Relaxed point defects in TaSbO4 (Pnna)

Each is one defect in a periodic cell, named by the atoms that it adds and removes. Nearby atoms may have rearranged, and its site needn't be the most stable one. Unless it was free, the lattice is the bulk crystal's, which may come from another functional.

Ta in place of one O atom (O63Sb16Ta17, charge +4, atomic moments summing to 0.6 μB), loosely relaxed in r2SCAN:
96
Lattice="11.1187 0 0 5.5593 0 -9.9398 0 11.8865 0" pbc="T T T"
O 11.78 9.486 -9.868
O 10.086 2.357 -9.773
O 15.583 2.383 -9.702
O 6.032 4.704 -9.676
O 11.511 4.819 -9.631
O 13.354 7.123 -9.606
O 7.827 6.974 -9.524
O 6.302 9.848 -9.543
Sb 14.701 0.461 -9.043
Sb 9.736 5.846 -9.042
Sb 15.05 6.159 -8.967
Ta 11.831 3.048 -8.776
O 6.55 1.276 -8.651
Ta 7.823 8.743 -8.662
Ta 13.18 9.014 -8.696
Ta 6.071 3.178 -8.56
Sb 9.945 0.052 -8.465
Ta 6.251 11.352 -8.211
O 13.398 10.822 -7.951
O 11.669 1.17 -7.903
O 8.114 10.687 -7.933
O 14.81 8.186 -7.671
O 7.687 3.56 -7.648
O 13.223 3.603 -7.642
O 9.318 8.288 -7.595
O 10.473 3.671 -7.417
O 6.508 8.335 -7.306
O 12.082 8.343 -7.277
O 14.346 1.229 -7.179
O 4.902 3.631 -7.245
O 9.036 1.153 -7.024
O 4.962 10.702 -7.047
O 10.753 10.799 -6.972
Sb 12.622 0.052 -6.471
Ta 9.12 3.105 -6.283
Ta 4.815 8.903 -6.26
Ta 10.512 8.981 -6.166
Ta 14.46 3.002 -6.138
Sb 6.874 6.05 -5.995
Sb 12.395 5.989 -5.948
Sb 7.64 0.19 -5.825
O 3.159 4.831 -5.413
O 8.765 4.822 -5.419
O 5.054 7.043 -5.431
O 10.62 7.062 -5.387
O 7.414 2.235 -5.306
O 12.967 2.379 -5.111
O 3.458 9.463 -5.094
O 9.059 9.451 -5.041
O 4.615 2.372 -4.851
O 10.186 2.419 -4.826
O 6.238 9.463 -4.847
O 11.827 9.472 -4.803
O 6.021 4.785 -4.669
O 11.575 4.821 -4.504
O 13.37 7.046 -4.512
O 7.842 7.057 -4.529
Sb 4.052 6.03 -4.01
Sb 9.629 5.998 -3.99
Ta 6.29 3.016 -3.923
Ta 11.749 3.008 -3.708
Ta 2.129 8.916 -3.657
Ta 7.631 8.95 -3.725
Sb 4.306 0.02 -3.565
Sb 9.833 11.882 -3.464
O 6.125 1.107 -3.077
O 11.651 1.112 -2.966
O 2.439 10.766 -2.957
O 7.991 10.716 -2.856
O 3.794 8.218 -2.753
O 7.688 3.523 -2.736
O 9.338 8.321 -2.594
O 5.004 3.627 -2.469
O 1.995 3.374 -2.367
O 10.432 3.583 -2.372
O 6.565 8.209 -2.28
O 5.175 10.722 -2.17
O 3.404 1.149 -2.129
O 8.862 1.128 -2.084
O 12.169 8.424 -2.146
O 10.803 10.795 -1.975
Sb 1.512 0.003 -1.619
Sb 7.049 0.089 -1.582
Ta 3.677 3.018 -1.406
Ta 8.957 3.144 -1.292
Ta 4.882 8.96 -1.328
Ta 10.426 8.965 -1.24
Sb 6.809 6.116 -1.147
Sb 1.322 5.951 -1.034
O 3.195 4.743 -0.501
O 8.751 4.895 -0.52
O 5.042 7.032 -0.509
O 7.343 2.395 -0.276
O 10.681 7.147 -0.338
O 3.423 9.389 -0.226
O 9.076 9.567 -0.051

Ta in place of one O atom (O63Sb16Ta17, charge +6, atomic moments summing to 0.6 μB), loosely relaxed in r2SCAN:
96
Lattice="11.1187 0 0 5.5593 0 -9.9398 0 11.8865 0" pbc="T T T"
O 14.697 9.669 -9.881
O 10.182 2.36 -9.842
O 6.392 9.949 -9.805
O 11.569 4.773 -9.665
O 13.403 7.1 -9.622
O 5.999 4.793 -9.498
O 7.8 6.966 -9.508
Sb 9.827 5.787 -9.056
Sb 15.139 6.036 -8.993
Ta 11.886 3.006 -8.743
Ta 7.974 8.693 -8.727
Ta 13.176 8.887 -8.717
Sb 14.612 0.091 -8.622
Ta 6.059 3.05 -8.605
Sb 9.951 0.052 -8.489
O 6.362 1.027 -8.485
Ta 6.363 11.052 -8.255
O 8.222 10.719 -7.95
O 13.219 10.8 -7.868
O 11.622 1.195 -7.822
O 7.687 3.428 -7.686
O 14.763 8.243 -7.602
O 13.192 3.614 -7.549
O 10.451 3.716 -7.486
O 9.274 8.19 -7.53
O 6.453 8.942 -7.478
O 4.831 3.443 -7.349
O 12.001 8.326 -7.347
O 4.732 10.857 -7.268
O 9.017 1.132 -7.01
O 14.209 1.146 -6.986
O 10.706 10.794 -6.975
Sb 12.421 0.067 -6.304
Ta 9.147 3.107 -6.323
Ta 4.775 8.959 -6.235
Ta 14.449 2.984 -6.071
Ta 10.523 8.971 -6.129
Sb 6.981 6.007 -5.991
Sb 12.449 5.996 -5.956
Sb 7.691 0.248 -5.738
O 5.091 7.123 -5.509
O 3.194 4.844 -5.402
O 8.766 4.835 -5.439
O 10.659 7.094 -5.359
O 7.467 2.221 -5.236
O 9.041 9.518 -5.068
O 3.46 9.588 -5.094
O 12.977 2.392 -5.022
O 10.24 2.43 -4.915
O 6.222 9.535 -4.885
O 11.851 9.535 -4.859
O 4.644 2.369 -4.847
O 6.054 4.788 -4.726
O 7.873 7.082 -4.553
O 13.423 7.102 -4.551
O 11.591 4.864 -4.506
Sb 4.108 6.09 -4.06
Sb 9.7 5.972 -3.977
Ta 6.294 3.032 -3.871
Ta 7.621 8.952 -3.786
Ta 11.721 3.045 -3.671
Sb 4.286 0.027 -3.559
Ta 2.123 8.948 -3.638
Sb 9.813 0.009 -3.447
O 6.102 1.13 -3.036
O 11.564 1.133 -2.993
O 7.946 10.744 -2.916
O 2.404 10.794 -2.928
O 3.764 8.291 -2.744
O 7.602 3.534 -2.631
O 9.26 8.386 -2.553
O 4.918 3.699 -2.538
O 10.294 3.693 -2.537
O 6.521 8.206 -2.376
O 3.378 1.178 -2.153
O 1.894 3.353 -2.248
O 12.09 8.432 -2.224
O 8.829 1.136 -2.115
O 5.192 10.745 -2.145
O 10.758 10.814 -2.022
Sb 7.007 0.039 -1.589
Sb 1.459 0.066 -1.62
Ta 3.672 3.012 -1.414
Ta 4.966 8.919 -1.36
Ta 9.016 3.031 -1.275
Sb 6.892 6.021 -1.152
Ta 10.401 8.97 -1.237
Sb 1.314 5.872 -0.982
O 3.181 4.719 -0.465
O 8.768 4.837 -0.488
O 5.088 7.003 -0.542
O 10.669 7.166 -0.34
O 3.519 9.399 -0.173
O 7.539 2.309 -0.098
O 10.404 2.432 -0.098
O 6.305 9.486 -0.004

Ta in place of one O atom (O63Sb16Ta17, charge -2, atomic moments summing to 0.6 μB), loosely relaxed in r2SCAN:
96
Lattice="11.1187 0 0 5.5593 0 -9.9398 0 11.8865 0" pbc="T T T"
O 10.281 2.285 -9.76
O 7.565 2.059 -9.722
O 11.567 4.781 -9.572
O 6.14 4.79 -9.486
O 7.911 7.048 -9.536
O 13.396 7.003 -9.508
Sb 9.709 6.019 -8.986
Sb 15.129 6.091 -8.953
Sb 10.368 11.807 -9.037
Sb 15.93 0.224 -8.658
Ta 11.834 3.023 -8.684
Ta 6.022 3.078 -8.703
Ta 7.632 8.951 -8.711
Ta 13.231 8.982 -8.694
Ta 7.852 0.807 -8.108
O 7.662 10.787 -8.13
O 11.704 1.137 -7.91
O 13.315 10.681 -7.869
O 14.777 8.18 -7.626
O 13.154 3.558 -7.453
O 9.145 8.293 -7.546
O 7.503 2.958 -7.428
O 4.78 3.452 -7.35
O 10.387 3.652 -7.385
O 6.437 8.175 -7.368
O 11.949 8.217 -7.446
O 10.67 10.686 -7.279
O 4.986 10.677 -7.218
O 9.191 1.188 -6.814
O 14.283 1.12 -6.743
Sb 12.596 11.877 -6.476
Ta 10.451 8.995 -6.356
Ta 4.856 9.056 -6.347
Ta 14.451 2.903 -6.063
Ta 9.11 3.036 -6.137
Sb 12.397 5.949 -5.951
Sb 6.728 6.104 -6.044
Sb 6.774 0.321 -5.491
O 8.734 4.817 -5.422
O 3.186 4.851 -5.391
O 5.052 7.093 -5.403
O 10.625 7.085 -5.431
O 3.545 9.51 -5.058
O 11.898 9.517 -5.066
O 6.367 9.563 -5.06
O 9.159 9.642 -5.01
O 7.38 2.338 -4.914
O 12.952 2.515 -4.902
O 7.833 7.125 -4.755
O 4.611 2.425 -4.698
O 10.196 2.425 -4.74
O 13.415 7.096 -4.642
O 5.961 4.874 -4.525
O 11.531 4.881 -4.462
Sb 9.695 5.965 -4.039
Sb 4.016 6.054 -4.015
Sb 9.254 11.802 -4.039
Ta 7.63 8.869 -3.812
Ta 13.175 8.983 -3.777
Ta 6.147 3.154 -3.637
Sb 4.328 0.151 -3.483
Ta 11.717 2.952 -3.509
O 2.229 10.713 -2.925
O 7.919 10.658 -2.9
O 5.986 1.235 -2.7
O 11.67 1.222 -2.746
O 9.174 8.178 -2.698
O 3.628 8.302 -2.642
O 10.249 3.752 -2.454
O 11.95 8.193 -2.535
O 6.385 8.257 -2.541
O 7.501 3.749 -2.437
O 8.726 1.226 -2.302
O 4.743 3.643 -2.315
O 1.895 3.576 -2.214
O 10.689 10.639 -2.068
O 5.213 10.743 -2.133
O 3.347 1.169 -1.987
Sb 1.198 11.701 -1.52
Ta 10.394 8.87 -1.379
Sb 6.992 11.835 -1.438
Ta 8.938 2.893 -1.348
Ta 4.875 8.878 -1.328
Ta 3.436 2.901 -1.153
Sb 1.397 5.947 -0.987
Sb 7.002 5.857 -1.025
O 5.05 7.04 -0.512
O 10.636 6.97 -0.471
O 8.731 4.8 -0.392
O 3.197 4.747 -0.271
O 7.495 2.37 -0.084
O 10.341 2.389 -0.088
O 0.78 9.308 -0.084
O 6.389 9.412 -0.097
O 9.097 9.357 -0.101
O 3.607 9.494 -0.045

Ta in place of one O atom (O63Sb16Ta17, charge -4, atomic moments summing to 0.8 μB), loosely relaxed in r2SCAN:
96
Lattice="11.1187 0 0 5.5593 0 -9.9398 0 11.8865 0" pbc="T T T"
O 10.312 2.296 -9.755
O 7.624 2.052 -9.74
O 11.598 4.772 -9.57
O 7.888 7.012 -9.497
O 13.425 6.976 -9.494
O 6.028 4.733 -9.438
Sb 10.403 11.843 -9.073
Sb 15.199 5.973 -8.97
Sb 9.677 6.061 -8.961
Sb 15.887 0.276 -8.79
Ta 11.868 3.026 -8.695
Ta 7.635 8.95 -8.704
Ta 13.258 8.95 -8.699
Ta 5.997 2.846 -8.596
Ta 7.872 0.81 -8.125
O 7.699 10.773 -8.131
O 11.725 1.129 -7.918
O 13.294 10.648 -7.85
O 9.155 8.237 -7.571
O 14.773 8.198 -7.604
O 7.663 3.181 -7.475
O 13.234 3.525 -7.485
O 11.939 8.187 -7.472
O 10.496 3.649 -7.336
O 6.441 8.171 -7.349
O 5.012 10.7 -7.305
O 10.644 10.661 -7.319
O 4.851 3.381 -7.193
O 9.187 1.185 -6.788
O 14.238 1.097 -6.62
Sb 12.566 11.849 -6.466
Ta 10.456 8.983 -6.376
Ta 4.853 9.118 -6.381
Ta 9.111 3.077 -6.185
Sb 6.712 6.127 -6.052
Ta 14.452 2.888 -6.024
Sb 12.402 5.947 -5.954
Sb 6.713 0.38 -5.503
O 3.167 4.847 -5.368
O 8.79 4.816 -5.357
O 5.038 7.114 -5.415
O 10.634 7.074 -5.441
O 11.893 9.512 -5.103
O 3.532 9.553 -5.089
O 6.342 9.585 -5.066
O 9.139 9.62 -5.056
O 7.334 2.383 -4.953
O 12.916 2.548 -4.861
O 7.81 7.14 -4.761
O 10.171 2.382 -4.713
O 13.42 7.119 -4.672
O 4.559 2.407 -4.604
O 5.939 4.889 -4.527
O 11.543 4.893 -4.443
Sb 9.218 11.862 -4.095
Sb 9.759 5.937 -4.001
Sb 3.999 6.09 -4.019
Ta 7.622 8.882 -3.841
Ta 13.175 9.028 -3.776
Ta 6.134 3.178 -3.627
Sb 4.324 0.173 -3.494
Ta 11.667 2.903 -3.491
O 2.209 10.734 -2.957
O 7.897 10.684 -2.944
O 6.007 1.24 -2.707
O 9.147 8.22 -2.689
O 3.636 8.323 -2.674
O 11.634 1.231 -2.627
O 11.937 8.195 -2.569
O 6.373 8.259 -2.568
O 10.208 3.829 -2.516
O 8.714 1.238 -2.362
O 7.49 3.775 -2.445
O 4.757 3.678 -2.284
O 1.872 3.575 -2.185
O 10.69 10.612 -2.063
O 5.209 10.749 -2.127
O 3.406 1.208 -2.009
Sb 7.006 11.843 -1.46
Ta 8.953 2.892 -1.372
Ta 10.405 8.841 -1.39
Sb 1.139 11.67 -1.392
Ta 4.886 8.888 -1.336
Ta 3.419 2.907 -1.15
Sb 7.011 5.87 -1.007
Sb 1.372 5.808 -0.91
O 5.032 7.035 -0.516
O 10.625 6.957 -0.465
O 8.738 4.781 -0.408
O 10.365 2.445 -0.184
O 3.187 4.739 -0.233
O 7.516 2.364 -0.111
O 0.793 9.295 -0.084
O 9.105 9.342 -0.103
O 6.397 9.382 -0.109
O 3.593 9.45 -0.062

Ta in place of one Sb atom (O64Sb15Ta17, charge +2), loosely relaxed in r2SCAN:
96
Lattice="11.1187 0 0 5.5593 0 -9.9398 0 11.8865 0" pbc="T T T"
O 15.833 2.308 -9.884
O 10.247 2.385 -9.894
O 14.781 9.498 -9.884
O 9.189 9.568 -9.877
O 6.024 4.814 -9.519
O 11.53 4.819 -9.499
O 7.87 7.073 -9.52
O 13.484 7.065 -9.502
Sb 15.324 5.907 -8.978
Sb 9.685 5.979 -8.975
Ta 6.184 2.969 -8.668
Ta 11.784 2.953 -8.732
Ta 7.702 8.924 -8.681
Ta 13.237 8.933 -8.738
Sb 15.287 0.022 -8.438
Sb 9.731 11.852 -8.445
O 11.55 1.099 -7.919
O 13.472 10.785 -7.916
O 6.025 1.129 -7.751
O 7.883 10.752 -7.749
O 4.645 3.618 -7.559
O 9.246 8.258 -7.553
O 10.211 3.41 -7.407
O 12.99 3.627 -7.432
O 12.037 8.265 -7.423
O 14.806 8.469 -7.406
O 7.405 3.477 -7.281
O 6.493 8.404 -7.282
O 14.297 1.168 -7.112
O 10.722 10.714 -7.115
O 8.772 0.963 -6.948
O 5.131 10.922 -6.934
Sb 12.509 -0.001 -6.516
Ta 6.953 0.004 -6.407
Ta 10.502 8.881 -6.258
Ta 8.96 2.874 -6.189
Ta 14.509 2.998 -6.246
Ta 4.94 9.005 -6.192
Sb 12.509 5.943 -5.983
Sb 6.949 5.942 -5.941
O 3.225 4.847 -5.421
O 10.677 7.036 -5.421
O 8.701 4.715 -5.322
O 5.2 7.169 -5.317
O 7.224 1.584 -5.193
O 6.682 10.269 -5.187
O 12.972 2.379 -5.08
O 12.04 9.505 -5.067
O 4.646 2.372 -4.979
O 9.266 9.513 -4.972
O 10.114 2.322 -4.77
O 3.787 9.55 -4.764
O 5.994 4.758 -4.608
O 11.523 4.8 -4.595
O 7.906 7.129 -4.613
O 13.491 7.08 -4.589
Sb 9.721 5.914 -4.025
Sb 4.173 5.971 -4.021
Ta 7.745 9.01 -3.759
Ta 6.135 2.887 -3.732
Ta 11.776 2.975 -3.733
Ta 2.123 8.911 -3.739
Sb 9.764 0.034 -3.449
Sb 4.132 11.853 -3.44
O 11.574 1.133 -2.884
O 2.329 10.749 -2.877
O 7.931 10.788 -2.855
O 5.968 1.1 -2.849
O 7.626 3.407 -2.691
O 6.287 8.472 -2.678
O 4.799 3.495 -2.52
O 1.984 3.574 -2.514
O 11.933 8.31 -2.492
O 9.1 8.402 -2.531
O 10.352 3.644 -2.444
O 3.552 8.233 -2.44
O 3.196 1.125 -2.041
O 8.828 1.101 -2.018
O 5.074 10.781 -2.018
O 10.704 10.761 -2.048
Sb 6.955 0 -1.483
Sb 1.385 11.883 -1.49
Ta 9.043 2.957 -1.271
Ta 4.856 8.927 -1.274
Ta 3.408 2.961 -1.224
Ta 10.474 8.92 -1.248
Sb 1.386 5.948 -1.008
Sb 6.944 5.943 -0.916
O 3.231 4.844 -0.47
O 10.666 7.043 -0.47
O 8.764 4.791 -0.403
O 5.135 7.095 -0.395
O 7.466 2.408 -0.092
O 6.432 9.481 -0.086
O 1.931 2.408 -0.009
O 0.842 9.485 -0.005

Ta in place of one Sb atom (O64Sb15Ta17, charge +1, atomic moments summing to 0.8 μB), loosely relaxed in r2SCAN:
96
Lattice="11.1187 0 0 5.5593 0 -9.9398 0 11.8865 0" pbc="T T T"
O 15.82 2.311 -9.877
O 10.249 2.387 -9.903
O 14.779 9.495 -9.893
O 9.209 9.566 -9.87
O 6.018 4.814 -9.527
O 11.533 4.814 -9.495
O 7.883 7.075 -9.529
O 13.48 7.071 -9.496
Sb 15.341 5.906 -8.973
Sb 9.68 5.975 -8.975
Ta 6.198 2.946 -8.67
Ta 11.781 2.942 -8.73
Ta 7.695 8.945 -8.679
Ta 13.241 8.94 -8.735
Sb 15.337 0.047 -8.418
Sb 9.679 11.83 -8.424
O 11.538 1.097 -7.917
O 13.481 10.79 -7.914
O 5.979 1.183 -7.74
O 7.922 10.708 -7.743
O 4.638 3.647 -7.555
O 9.245 8.237 -7.541
O 10.21 3.419 -7.422
O 12.984 3.619 -7.428
O 12.03 8.276 -7.426
O 14.804 8.467 -7.411
O 7.42 3.52 -7.304
O 6.467 8.376 -7.321
O 14.294 1.173 -7.115
O 10.718 10.713 -7.112
O 8.76 0.973 -6.916
O 5.139 10.923 -6.901
Sb 12.508 11.883 -6.53
Ta 6.948 0.006 -6.362
Ta 14.524 3.004 -6.256
Ta 10.488 8.878 -6.258
Ta 8.959 2.891 -6.197
Ta 4.946 8.99 -6.189
Sb 6.956 5.937 -5.963
Sb 12.512 5.945 -5.958
O 3.226 4.841 -5.407
O 10.678 7.043 -5.406
O 8.702 4.731 -5.331
O 5.198 7.154 -5.329
O 7.242 1.753 -5.152
O 12.971 2.385 -5.075
O 12.044 9.505 -5.07
O 6.661 10.123 -5.147
O 4.642 2.369 -4.977
O 9.267 9.515 -4.961
O 10.109 2.36 -4.771
O 3.787 9.526 -4.762
O 5.992 4.769 -4.619
O 11.525 4.808 -4.579
O 7.91 7.114 -4.621
O 13.487 7.075 -4.574
Sb 4.216 5.937 -4.018
Sb 9.695 5.94 -4.016
Ta 6.194 2.865 -3.776
Ta 7.695 9.009 -3.787
Ta 11.78 2.985 -3.738
Ta 2.121 8.899 -3.746
Sb 9.759 0.033 -3.45
Sb 4.132 11.849 -3.446
O 5.965 1.094 -2.86
O 11.568 1.13 -2.891
O 2.328 10.749 -2.88
O 7.93 10.78 -2.854
O 7.619 3.446 -2.679
O 6.29 8.417 -2.661
O 4.787 3.484 -2.546
O 1.979 3.581 -2.512
O 11.926 8.305 -2.504
O 9.11 8.394 -2.544
O 10.362 3.639 -2.422
O 3.539 8.239 -2.419
O 3.198 1.12 -2.053
O 10.7 10.766 -2.059
O 8.819 1.11 -2.028
O 5.077 10.766 -2.034
Sb 1.383 11.88 -1.494
Sb 6.953 11.881 -1.486
Ta 3.436 2.969 -1.255
Ta 9.044 2.965 -1.263
Ta 4.857 8.919 -1.27
Ta 10.458 8.909 -1.268
Sb 1.391 5.948 -1.009
Sb 6.948 5.945 -0.907
O 3.239 4.844 -0.48
O 10.665 7.044 -0.473
O 8.764 4.793 -0.393
O 5.139 7.091 -0.384
O 7.462 2.4 -0.092
O 6.441 9.495 -0.09
O 1.933 2.411 -0.021
O 0.848 9.486 -0.029

Sb in place of one O atom (O63Sb17Ta16, charge +1), loosely relaxed in r2SCAN:
96
Lattice="11.1187 0 0 5.5593 0 -9.9398 0 11.8865 0" pbc="T T T"
O 15.878 2.562 -9.877
O 11.833 9.438 -9.91
O 14.618 9.497 -9.92
O 10.202 2.359 -9.763
O 6.288 9.507 -9.84
O 13.338 7.047 -9.581
O 7.829 7.111 -9.558
O 11.54 4.793 -9.537
O 5.958 4.992 -9.493
Sb 9.571 6.029 -8.975
Sb 15.097 6.036 -8.973
Ta 6.478 3.197 -8.913
Ta 11.859 3.02 -8.729
Ta 13.158 8.898 -8.693
Ta 7.63 8.968 -8.604
Sb 9.834 0.155 -8.48
Sb 15.008 11.87 -8.547
O 11.652 1.059 -7.99
O 13.351 3.51 -7.653
O 7.841 3.624 -7.681
O 13.28 10.632 -7.749
O 14.69 8.041 -7.569
O 9.226 8.201 -7.627
O 7.853 10.655 -7.631
O 4.783 10.431 -7.422
Sb 6.042 1.08 -7.271
O 5.08 3.038 -7.266
O 10.59 3.546 -7.28
O 6.441 8.179 -7.316
O 11.963 8.171 -7.345
O 10.624 10.708 -7.111
O 9.085 1.163 -6.98
O 14.173 1.007 -6.926
Sb 12.425 0.004 -6.411
Ta 4.798 8.91 -6.361
Ta 10.434 8.912 -6.296
Ta 9.126 2.971 -6.205
Ta 14.525 2.923 -6.14
Sb 6.855 6.003 -5.954
Sb 12.396 6.045 -6.005
Sb 7.693 11.241 -5.693
O 3.273 4.795 -5.506
O 8.803 4.807 -5.4
O 5.105 7.069 -5.356
O 10.607 7.054 -5.417
O 7.405 2.461 -5.223
O 12.931 2.428 -5.129
O 8.989 9.517 -5.144
O 6.402 9.718 -5.085
O 3.544 9.448 -5.023
O 11.819 9.474 -4.952
O 4.562 2.32 -4.713
O 10.189 2.314 -4.723
O 5.944 4.815 -4.567
O 7.828 7.065 -4.55
O 13.385 7.065 -4.589
O 11.54 4.863 -4.55
Sb 4.074 5.949 -4.041
Sb 9.685 5.911 -4.011
Ta 6.301 3.013 -3.796
Ta 11.807 3.093 -3.69
Ta 2.093 8.975 -3.735
Ta 7.66 8.845 -3.618
Sb 4.314 0.079 -3.523
Sb 9.987 0.168 -3.448
O 6.11 1.108 -2.975
O 2.327 10.793 -2.971
O 7.87 10.717 -2.935
O 11.682 1.203 -2.812
O 2.13 3.581 -2.593
O 7.658 3.573 -2.641
O 3.581 8.291 -2.56
O 9.2 8.379 -2.592
O 6.322 8.305 -2.463
O 4.94 3.614 -2.374
O 10.399 3.686 -2.447
O 11.974 8.329 -2.357
O 3.351 1.15 -2.102
O 8.871 1.152 -2.107
O 5.11 10.771 -2.054
O 10.698 10.842 -1.959
Sb 7.075 0.029 -1.549
Sb 1.625 0.094 -1.472
Ta 3.567 3.07 -1.256
Ta 9.041 3.033 -1.222
Ta 4.773 8.98 -1.242
Ta 10.459 9.054 -1.217
Sb 6.808 5.929 -1.025
Sb 1.219 6.151 -1.029
O 8.702 4.866 -0.509
O 3.157 4.811 -0.431
O 5.014 7.07 -0.437
O 10.557 7.133 -0.418
O 1.906 2.284 -0.264
O 7.444 2.373 -0.205
O 3.468 9.561 -0.018

Sb in place of one O atom (O63Sb17Ta16, charge +3), loosely relaxed in r2SCAN:
96
Lattice="11.1187 0 0 5.5593 0 -9.9398 0 11.8865 0" pbc="T T T"
O 15.947 2.435 -9.923
O 14.701 9.593 -9.913
O 7.627 2.41 -9.798
O 7.975 7.132 -9.6
O 11.626 4.795 -9.541
O 6.288 4.854 -9.458
O 13.376 7.103 -9.546
Sb 9.842 5.938 -9.026
Ta 7.895 9.049 -8.922
Ta 13.189 8.88 -8.792
Ta 11.761 2.897 -8.709
Ta 6.292 3.054 -8.675
Sb 9.765 0.071 -8.488
Sb 15.251 0.008 -8.392
Sb 5.457 7.096 -8.316
Sb 14.441 5.23 -8.226
O 11.541 1.083 -7.872
O 7.865 10.789 -7.945
O 5.958 1.193 -7.813
O 13.463 10.69 -7.798
O 10.235 3.567 -7.558
O 4.557 3.71 -7.578
O 14.938 8.302 -7.602
O 13.07 3.489 -7.437
O 11.952 8.27 -7.422
O 9.021 8.366 -7.418
O 7.398 3.671 -7.174
O 8.782 1.145 -7.07
O 5.159 10.718 -7.088
O 10.653 10.738 -7.098
O 14.349 1.074 -6.944
Sb 6.959 0.027 -6.519
Sb 12.427 11.755 -6.435
Ta 10.453 8.893 -6.262
Ta 9.065 2.923 -6.194
Ta 3.435 2.842 -6.078
Sb 7.18 5.735 -5.96
Ta 4.812 9.04 -6.04
Sb 12.409 5.975 -5.868
O 5.065 7.143 -5.485
O 3.251 4.821 -5.425
O 8.888 4.799 -5.319
O 10.659 7.116 -5.306
O 6.52 9.408 -5.246
O 11.992 9.618 -5.108
O 4.878 2.381 -5.02
O 10.396 2.389 -4.98
O 7.636 2.331 -4.88
O 13.143 2.445 -4.86
O 9.269 9.57 -4.897
O 3.598 9.697 -4.879
O 6.073 4.816 -4.574
O 13.463 7.158 -4.628
O 7.968 7.037 -4.545
O 11.583 4.88 -4.389
Sb 4.235 5.945 -4.091
Sb 9.748 5.972 -3.863
Ta 7.78 8.895 -3.825
Ta 6.314 2.948 -3.671
Ta 13.119 8.933 -3.715
Ta 11.745 3.01 -3.613
Sb 9.701 0.01 -3.484
Sb 4.107 0.023 -3.428
O 7.866 10.755 -2.976
O 5.993 1.142 -2.867
O 11.528 1.156 -2.872
O 2.282 10.78 -2.878
O 4.688 3.547 -2.592
O 6.35 8.332 -2.629
O 11.821 8.329 -2.561
O 10.199 3.603 -2.536
O 9.111 8.284 -2.489
O 3.532 8.357 -2.532
O 7.485 3.643 -2.355
O 1.866 3.594 -2.28
O 8.776 1.107 -2.059
O 5.112 10.747 -2.126
O 10.655 10.78 -2.081
O 3.175 1.133 -2.028
Sb 1.326 0.015 -1.486
Sb 6.929 11.837 -1.528
Ta 4.971 8.828 -1.42
Ta 3.488 2.961 -1.26
Ta 9.012 2.901 -1.184
Ta 10.398 8.95 -1.24
Sb 1.511 5.862 -1.025
Sb 7.087 5.874 -1.015
O 3.336 4.848 -0.479
O 5.134 7.063 -0.521
O 10.784 7.209 -0.371
O 8.743 4.718 -0.252
O 6.381 9.513 -0.082
O 4.766 2.296 -0.01
O 7.524 2.277 -0.008
O 0.841 9.545 -0.047
O 3.698 9.626 -0.048

Sb in place of one O atom (O63Sb17Ta16, charge +5), loosely relaxed in r2SCAN:
96
Lattice="11.1187 0 0 5.5593 0 -9.9398 0 11.8865 0" pbc="T T T"
O 10.283 2.303 -9.898
O 11.843 9.492 -9.936
O 6.291 9.586 -9.853
O 14.664 9.652 -9.912
O 11.548 4.798 -9.555
O 6.06 5.014 -9.629
O 7.873 7.128 -9.645
O 13.404 7.107 -9.609
Ta 6.239 3.286 -9.054
Sb 9.642 5.973 -8.991
Sb 15.143 6.095 -9.005
Ta 11.785 2.95 -8.826
Ta 13.15 8.92 -8.761
Ta 7.637 8.899 -8.675
Sb 9.756 0.032 -8.396
Sb 15.166 11.678 -8.406
O 11.622 1.121 -7.904
O 13.437 10.742 -7.878
O 7.96 10.621 -7.714
O 13.192 3.594 -7.597
O 9.235 8.229 -7.607
O 14.759 8.2 -7.63
O 4.934 3.194 -7.47
O 10.398 3.579 -7.455
O 7.425 3.244 -7.442
O 6.42 8.214 -7.376
O 12.024 8.3 -7.342
O 10.724 10.715 -7.065
O 14.331 1.063 -7.001
O 5.036 10.66 -7.041
O 8.957 1.109 -6.944
Sb 12.512 0.045 -6.452
Sb 6.183 1.765 -6.498
Ta 14.377 3.016 -6.263
Ta 4.807 8.868 -6.308
Ta 10.458 8.884 -6.303
Ta 9.177 2.935 -6.223
Sb 12.432 6.02 -6.001
Sb 6.872 5.972 -5.93
Sb 7.557 10.988 -5.796
O 3.264 4.804 -5.465
O 10.621 7.032 -5.463
O 8.762 4.749 -5.42
O 5.09 7.07 -5.356
O 8.953 9.637 -5.198
O 4.849 2.324 -5.073
O 7.429 2.353 -5.055
O 13.057 2.357 -5.065
O 3.499 9.432 -5.018
O 6.402 9.511 -5.04
O 10.272 2.285 -4.843
O 11.747 9.43 -4.84
O 11.55 4.796 -4.63
O 7.886 7.053 -4.56
O 5.984 4.819 -4.524
O 13.37 7.039 -4.539
Sb 9.7 5.878 -4.051
Sb 4.072 5.979 -3.993
Ta 11.809 3.053 -3.69
Ta 13.204 8.952 -3.746
Ta 6.214 3.077 -3.598
Ta 7.682 8.8 -3.57
Sb 9.907 0.158 -3.49
Sb 4.199 11.882 -3.466
O 7.853 10.728 -3.006
O 6.021 1.158 -2.905
O 11.635 1.172 -2.872
O 2.36 10.755 -2.922
O 3.615 8.23 -2.582
O 9.262 8.38 -2.598
O 2.019 3.576 -2.505
O 4.728 3.571 -2.519
O 10.334 3.639 -2.537
O 7.596 3.663 -2.525
O 6.389 8.255 -2.395
O 12.05 8.276 -2.248
O 3.257 1.115 -2.077
O 8.832 1.177 -2.136
O 5.128 10.73 -2.099
O 10.713 10.821 -2.068
Sb 7.012 11.877 -1.588
Sb 1.524 0.053 -1.476
Ta 9.022 3.036 -1.264
Ta 4.764 8.941 -1.255
Ta 3.444 3.015 -1.205
Sb 1.249 6.347 -1.215
Ta 10.46 9.103 -1.211
Sb 6.831 5.955 -1.031
O 8.774 4.851 -0.468
O 10.596 7.166 -0.451
O 3.25 4.734 -0.379
O 5.071 7.069 -0.43
O 1.917 2.273 -0.106
O 7.511 2.36 -0.145
O 10.345 2.43 -0.008
O 3.489 9.571 -0.048
